Relaxed structures: amorphous Ge34As8Te58

A learned potential made each cell by melting and quenching, and DFT then relaxed it at 0 K.

A cell of the glass, with its volume free (8 As, 34 Ge and 58 Te atoms), relaxed in r2SCAN+rVV10:
100
Lattice="14.8672 0 0 0 14.8672 0 0 0 14.8672" pbc="T T T"
Ge 13.822 4.819 0.01
Ge 8.928 8.292 0.188
Ge 11.988 0.357 0.599
Te 3.795 1.972 0.796
Te 7.756 2.531 0.822
Ge 2.025 7.665 1.018
Ge 5.946 0.573 1.31
Ge 2.97 11.107 1.381
Te 11.074 7.459 1.505
Te 9.469 14.128 1.491
Te 7.594 10.094 1.562
Te 0.613 9.668 1.91
Te 5.915 4.409 1.968
Te 13.967 5.979 2.307
Ge 5.403 8.277 2.347
Te 11.283 3.134 2.567
Te 13.426 14.754 2.912
Ge 10.174 5.485 3.035
Te 0.92 3.071 3.115
Te 3.153 6.414 3.081
As 12.594 12.321 3.15
Ge 9.047 1.654 3.175
Ge 7.745 5.322 3.616
Ge 8.974 9.069 3.677
Ge 10.28 13.06 3.727
Te 4.379 10.368 3.754
Te 6.169 14.834 3.846
Te 3.525 14.086 3.977
Ge 2.116 8.889 4.362
Ge 13.613 4.086 4.451
Ge 2.235 1.462 4.68
Te 6.894 7.516 4.778
Te 8.397 11.476 4.936
Te 7.953 3.404 5.338
Te 1.077 11.773 5.334
Te 11.02 6.316 5.359
Te 10.251 0.071 5.531
Ge 13.348 12.024 5.459
Te 4.202 2.911 5.604
Te 0 6.382 5.824
Te 12.239 9.735 5.915
As 0.569 0.569 6.291
Ge 2.567 5.63 6.353
Ge 10.171 11.024 6.871
Ge 9.709 4.653 7.006
Te 14.363 2.874 7.056
As 12.844 13.76 7.177
Te 3.152 8.134 7.271
Te 6.12 14.488 7.336
As 10.487 13.339 7.812
Te 11.605 2.648 7.851
Ge 1.583 11.29 7.94
Te 6.497 6.043 8.077
Ge 13.669 7.257 8.062
Ge 4.102 2.343 8.176
As 4.116 12.846 8.207
As 0.858 8.865 8.337
Te 5.625 10.674 8.29
Te 2.103 0.567 8.395
Ge 7.607 12.38 8.597
Te 9.047 9.683 8.74
Te 8.329 2.388 8.925
Te 2.584 4.479 8.995
Te 14.263 12.413 9.053
Te 10.528 6.78 9.509
Ge 12.344 10.399 9.532
Ge 6.102 1.131 9.665
Ge 11.781 4.432 9.91
Te 14.196 5.356 9.936
Ge 4.791 5.459 9.976
Ge 8.093 6.098 10.132
Te 10.757 12.313 10.657
Ge 4.608 13.187 10.685
Te 14.161 0.416 10.887
Te 1.122 9.224 10.953
Te 7.181 13.563 11.048
As 8.25 3.831 11.143
Te 4.428 7.649 11.277
Te 3.196 0.402 11.676
Te 13.335 9.045 11.678
Te 5.698 3.683 11.772
Ge 6.98 7.585 11.821
Ge 1.389 13.093 11.968
Ge 12.077 14.123 12.037
As 14.346 2.707 12.116
Ge 11.938 3.222 12.099
Te 7.478 10.113 12.148
Te 3.765 11.417 12.332
Te 10.353 1.195 12.502
Te 10 9.745 13.157
Te 11.468 5.186 13.741
Te 0.918 6.382 13.72
Te 2.929 4.559 13.798
Te 7.418 6.391 14.099
Te 12.689 12.852 14.202
Ge 3.398 14.652 14.295
Te 0.986 13.677 14.604
Te 14.595 2.275 14.718
Te 3.979 8.998 14.744
Te 5.563 13.267 14.695

A cell of the glass, with its volume free (8 As, 34 Ge and 58 Te atoms), relaxed in r2SCAN+rVV10:
100
Lattice="14.8594 0 0 0 14.8594 0 0 0 14.8594" pbc="T T T"
As 3.969 11.667 0.13
Ge 11.848 0.026 0.3
Te 9.954 9.033 0.741
Te 2.272 0.581 0.96
Te 5.185 3.252 1.114
Ge 6.678 14.575 1.154
Te 9.869 1.619 1.417
Te 13.964 1.586 1.641
Ge 7.841 7.917 1.811
Te 11.149 5.696 1.902
Te 6.892 11.947 1.862
Te 0.844 12.21 1.853
As 8.525 5.521 2.074
Te 0.434 7.861 2.123
Te 11.906 12.831 2.197
Ge 2.96 8.268 2.252
Ge 11.664 2.891 3.197
Ge 9.72 14.504 3.392
Ge 13.402 14.581 3.419
Te 4.34 6.394 3.464
Te 3.231 10.468 3.609
Te 5.441 14.828 3.61
Ge 4.732 2.684 3.71
Te 2.03 2.486 3.961
Te 7.448 9.187 4.114
Ge 1.72 5.391 4.158
Ge 0.539 9.792 4.17
Te 7.747 1.655 4.404
Te 0.681 13.561 4.421
As 8.01 5.446 4.462
Te 11.593 7.636 4.462
Te 11.645 0.717 5.099
Te 13.895 4.212 5.19
Ge 9.099 7.504 5.22
Te 9.825 3.753 5.253
Ge 4.198 8.351 5.513
Te 1.408 7.787 5.883
Te 3.14 4.024 6.155
Te 11.679 10.691 6.243
Te 8.199 12.922 6.197
Ge 11.923 5.616 6.375
Te 3.63 13.292 6.674
Ge 6.735 1.37 6.939
Te 0.103 0.744 7.508
Te 7.021 4.03 7.475
Ge 14.445 3.263 7.61
Te 4.821 6.517 7.643
Ge 5.993 12.629 7.566
Te 9.235 7.377 7.813
Te 6.05 10.053 7.806
As 13.309 7.184 7.971
Te 0.3 10.859 8.045
Te 11.983 12.896 7.976
Ge 11.437 8.851 8.071
Te 9.098 1.41 8.368
Ge 9.485 13.606 8.385
Ge 0.812 8.249 8.508
Te 1.62 4.572 8.624
Ge 2.684 11.891 8.721
Te 12.337 3.65 9.099
Ge 3.264 7.931 9.193
Ge 1.942 1.117 9.569
As 4.256 10.166 9.663
Te 5.535 3.428 9.826
Te 6.13 13.812 9.882
As 12.33 6.168 9.951
As 8.388 12.591 10.359
Ge 13.142 14.658 10.424
Te 11.221 9.734 10.503
Ge 13.751 10.548 10.567
Te 2.014 13.492 10.615
Ge 7.907 2.564 10.663
Te 9.357 4.807 10.686
Ge 6.135 6.223 10.798
Te 7.966 8.657 11.109
Te 3.472 6.644 11.424
Ge 14.227 6.102 11.577
Te 0.404 8.594 11.626
Te 0.159 1.433 11.654
Te 11.181 1.072 11.803
Ge 1.308 4.104 11.757
Ge 9.236 14.251 12.036
Te 3.68 2.451 12.138
Te 13.344 12.543 12.22
Te 5.187 11.517 12.655
Te 7.388 1.07 12.813
Ge 9.287 6.515 12.843
Ge 7.036 9.778 13.215
Te 6.73 5.659 13.511
Te 12.799 6.708 13.712
Te 1.564 11.637 13.737
Te 10.178 12.684 13.929
Te 11.184 4.467 14.149
Te 4.425 14.278 14.38
Te 1.066 4.609 14.466
Ge 3.003 2.911 14.608
Te 3.659 8.444 14.642
Ge 6.231 7.98 14.706
As 0.376 13.829 14.659
Ge 8.407 11.009 14.83

A cell of the glass, with its volume free (8 As, 34 Ge and 58 Te atoms), relaxed in r2SCAN+rVV10:
100
Lattice="14.7527 0 0 0 14.7527 0 0 0 14.7527" pbc="T T T"
Ge 10.128 8.525 0.108
As 10.556 13.319 0.073
Te 0.06 2.469 0.262
Te 3.868 9.876 0.734
Ge 6.505 2.708 0.815
Te 7.804 9.419 0.846
Te 4.015 3.212 1.601
Ge 6.961 0.404 1.772
Te 8.378 4.17 1.884
Te 14.63 11.12 1.892
Ge 2.954 13.73 1.9
Te 11.75 8.521 2.088
Te 0.771 6.494 2.276
Ge 2.405 11.345 2.33
Ge 12.8 5.966 2.409
Te 5.592 6.438 2.51
Te 11.283 12.593 2.503
Ge 0.336 2.287 2.876
Te 0.617 14.406 2.988
Ge 7.572 8.094 3.098
Te 9.122 0.932 3.285
Te 5.059 14.128 3.402
Te 8.92 11.68 3.592
Ge 9.644 6.825 3.859
Ge 3.779 8.256 3.856
Te 12.898 2.939 4.183
As 1.938 3.666 4.213
Ge 8.416 3.342 4.526
Te 6.043 9.809 4.476
Te 5.743 2.847 4.843
Te 14.372 7.011 4.817
Ge 5.625 5.415 4.937
Te 2.401 10.638 4.854
Ge 8.954 13.788 5.15
Te 12.404 10.273 5.237
Ge 2.439 13.437 5.293
Ge 14.696 4.486 5.41
Ge 10.437 8.501 5.616
Te 2.241 1.613 5.845
Te 7.922 6.082 5.998
Te 3.677 6.669 6.104
Te 14.721 13.153 6.446
Te 6.857 14.065 6.609
Te 11.027 13.713 6.753
Ge 6.45 8.481 6.929
As 14.601 1.085 7.042
Te 12.018 6.914 7.228
Te 10.938 3.066 7.301
Te 8.892 9.789 7.343
Ge 13.016 9.342 7.586
Te 0.829 9.45 8.05
Te 3.678 13.697 7.986
Te 0.076 4.125 8.08
Te 4.902 10.605 8.362
Ge 8.008 0.568 8.618
As 10.573 0.711 8.639
Te 2.778 3.912 8.618
Ge 1.176 12.893 8.914
Te 7.098 3.033 8.985
Ge 2.76 1.217 9.051
Te 9.423 6.688 9.062
Ge 9.526 4.009 9.244
As 0.443 0.597 9.414
Te 11.647 10.526 9.486
Ge 7.305 11.321 9.604
Te 6.689 6.879 9.973
Te 2.752 7.029 10.191
Ge 4.543 9.21 10.623
Te 6.859 13.902 10.561
Te 13.112 6.618 10.66
As 0.456 9.352 10.65
As 13.792 11.422 10.759
Te 12.97 2.241 10.941
Te 4.254 1.102 11.168
Ge 10.832 8.034 11.157
Te 10.579 13.529 11.231
Te 10.364 3.17 11.583
Ge 5.149 4.641 11.616
Te 2.421 11.056 11.579
Te 2.637 3.239 12.098
Te 6.8 10.523 12.202
Ge 7.388 7.889 12.372
Ge 12.382 0.165 12.549
Ge 8.735 0.44 12.543
Ge 2.833 7.281 12.748
Te 6.88 2.928 12.995
Ge 13.264 10.934 13.138
Ge 13.813 6.897 13.215
Te 10.639 10.525 13.195
Te 9.752 6.326 13.415
Te 5.237 6.571 13.632
Ge 2.047 9.459 13.663
Te 1.288 5.528 13.904
Te 3.343 14.313 14.121
Te 13.787 13.283 14.265
Te 12.21 5.126 14.448
Te 10.878 1.252 14.515
Ge 2.617 2.07 14.482
As 14.434 9.21 14.578
Te 7.821 13.393 14.695

A cell of the glass, with its volume free (8 As, 34 Ge and 58 Te atoms), relaxed in r2SCAN+rVV10:
100
Lattice="14.7654 0 0 0 14.7654 0 0 0 14.7654" pbc="T T T"
Ge 12.204 6.158 0.027
Te 9.571 7.246 0.214
Ge 2.739 7.391 0.191
Te 14.712 3.017 0.49
Ge 13.858 8.263 0.538
Te 12.241 14.203 0.497
As 9.484 11.722 0.971
Te 1.802 14.004 0.977
Te 2.577 3.351 1.375
Te 3.395 9.637 1.575
Te 13.958 10.792 1.607
Te 5.707 5.638 1.829
Ge 8.026 13.525 1.861
Te 7.899 3.73 1.993
Te 0.671 6.905 2.289
Te 10.417 1.75 2.404
Te 5.745 12.335 2.414
Te 12.506 5.638 2.722
As 9.103 7.238 2.873
Te 7.305 9.16 3.076
Ge 9.479 10.671 3.197
Ge 1.334 9.366 3.327
Ge 10.361 4.26 3.428
Te 14.148 1.348 3.547
Te 5.447 1.413 3.452
Te 11.169 8.72 3.539
As 8.819 0.046 3.815
As 4.358 13.879 4.132
Ge 1.74 2.628 4.248
Te 0.674 12.171 4.333
Te 10.346 12.75 4.6
Te 5.97 5.365 5.05
Ge 7.688 3.305 5.305
Ge 4.394 3.131 5.379
Te 0.287 4.656 5.412
Ge 0.222 14.542 5.395
Te 13.901 8.172 5.773
Te 3.092 9.288 5.816
Ge 13.221 10.725 5.924
Te 9.957 4.743 5.975
Te 6.891 11.092 6.14
Ge 5.639 13.419 6.231
Te 2.365 0.985 6.31
Ge 7.5 0.293 6.626
Ge 1.983 11.55 6.568
Te 11.889 1.822 6.745
Te 2.489 5.782 7.045
Ge 13.573 3.784 7.399
Te 13.321 14.227 7.408
Te 6.219 2.51 7.483
Te 9.711 8.054 7.556
Ge 1.147 8.3 7.566
Te 3.73 12.915 8.047
Te 14.717 11.23 8.205
As 12.413 5.82 8.271
Ge 4.749 10.039 8.346
Te 10.542 10.547 8.445
Ge 8.13 11.505 8.416
Te 4.93 7.113 8.591
Te 8.151 14.082 9.043
Te 0.413 2.701 9.157
Ge 10.913 0.627 9.255
Ge 1.798 5.046 9.604
Te 8.486 6.845 9.699
Ge 3.909 1.306 9.864
Te 9.5 2.793 9.968
Te 14.136 6.784 10.126
Ge 11.437 4.519 10.168
Te 2.711 9.897 10.246
Te 4.203 3.973 10.299
Te 6.812 10.297 10.346
As 3.432 7.452 10.743
Ge 5.928 12.964 10.939
Ge 1.979 12.778 11.101
Ge 13.409 3.323 11.172
Te 12.886 0.773 11.391
Te 12.038 8.243 11.397
Te 6.021 1.154 11.517
As 10.344 6.278 11.536
Te 1.953 0.806 11.791
Te 10.313 12.752 11.93
Te 7.409 4.455 12.545
Te 14.479 12.151 12.462
Ge 7.769 12.796 12.759
Te 4.94 7.923 12.933
Te 14.62 4.78 13.013
Te 4.045 12.277 12.955
Ge 10.736 0.563 13.182
Te 3.409 3.767 13.332
Te 0.871 8.515 13.319
Ge 14.571 14.593 13.805
Ge 3.43 14.697 13.824
As 5.176 1.758 13.948
Ge 5.443 5.515 13.929
Te 11.256 3.473 14.014
Ge 11.722 11.759 14.24
Te 7.596 10.657 14.296
Te 7.825 0.159 14.443
Ge 9.041 4.672 14.528
Ge 1.412 11.187 14.671

A cell of the glass, with its volume free (8 As, 34 Ge and 58 Te atoms), relaxed in r2SCAN+rVV10:
100
Lattice="14.7979 0 0 0 14.7979 0 0 0 14.7979" pbc="T T T"
Ge 6.794 12.378 0.09
Te 8.071 14.675 0.198
As 11.204 4.128 0.378
Te 3.575 9.772 0.354
Ge 1.007 9.915 0.441
As 7.979 3.882 0.484
Te 13.103 0.279 0.676
Ge 12.896 10.577 0.724
Te 4.165 14.791 0.696
Te 9.136 8.094 0.947
Ge 14.692 5.234 1.122
Te 3.724 5.439 1.055
Ge 0.781 1.227 1.639
Te 12.227 6.174 1.614
Te 10.826 11.805 1.716
Ge 12.091 2.399 1.851
Ge 7.957 5.971 1.886
Te 5.665 7.237 1.958
Te 6.665 11.325 2.509
Ge 4.074 11.043 2.597
Te 14.423 9.605 2.674
Ge 3.172 13.38 2.736
Te 1.393 6.635 2.947
Ge 13.029 13.154 2.865
Te 14.299 3.242 3.028
Te 3.364 2.652 3.382
Te 10.136 1.96 3.457
Te 6.782 0.693 3.596
Te 0.96 14.363 3.818
Te 10.599 9.956 3.93
Ge 11.505 14.667 4.247
Te 8.602 5.109 4.275
As 3.611 9.511 4.509
Ge 5.803 3.602 4.614
Ge 2.462 4.836 4.556
Te 4.721 14.018 4.838
Te 4.632 6.08 5.44
Te 9.714 13.351 5.632
Ge 2.931 1.234 5.726
Te 5.93 9.804 5.661
Te 13.158 11.815 5.707
Te 13.18 1.178 5.839
Te 13.882 8.135 5.831
Ge 7.517 7.01 5.893
Te 2.234 11.298 5.898
Te 8.06 0.709 6.098
Te 9.67 8.705 6.435
Te 1.285 4.001 6.769
Te 12.094 4.734 7.027
Te 5.177 2.485 7.065
Ge 0.857 9.452 7.21
Ge 13.485 13.87 7.31
Ge 14.347 6.13 7.718
Ge 12.169 9.893 7.697
Ge 10.475 6.571 7.843
Ge 3.8 4.763 7.86
Ge 4.398 10.319 8.037
Te 8.099 5.484 8.101
Te 2.586 7.758 8.181
Te 5.856 12.745 8.276
Te 1.067 14.341 8.335
Te 10.204 1.278 8.541
Te 10.22 11.736 8.952
Ge 11.682 13.946 9.065
Te 14.39 10.535 9.209
Te 6.398 8.931 9.492
Te 11.806 7.755 9.756
Ge 3.569 13.75 10.037
Ge 0.383 1.333 10.327
Te 3.463 3.053 10.439
Ge 5.659 6.396 10.378
Ge 1.364 8.19 10.642
As 6.904 12.247 10.628
Te 3.069 11.166 10.737
Te 0.002 5.708 10.756
Ge 10.145 9.728 10.838
Ge 9.888 2.194 10.931
Te 7.421 2.89 11.341
Te 13.023 14.453 11.284
As 5.465 10.418 11.525
Te 11.038 4.621 11.565
Ge 2.2 4.844 11.845
Te 5.668 14.257 11.933
Te 7.698 7.009 12.147
Te 3.59 7.106 12.141
Te 12.228 10.798 12.13
Te 1.66 14.582 12.17
Ge 11.257 1.11 12.709
Ge 3.511 1.589 12.867
Ge 8.556 4.655 12.944
As 12.573 3.308 13.246
Te 9.989 13.612 13.268
Te 8.339 10.909 13.356
Te 0.129 8.003 13.643
As 12.399 8.801 13.831
As 4.548 12.718 13.812
Te 1.783 3.395 14.028
Te 5.562 3.751 14.398
Ge 6.88 8.58 14.384
Te 14.754 12.163 14.43
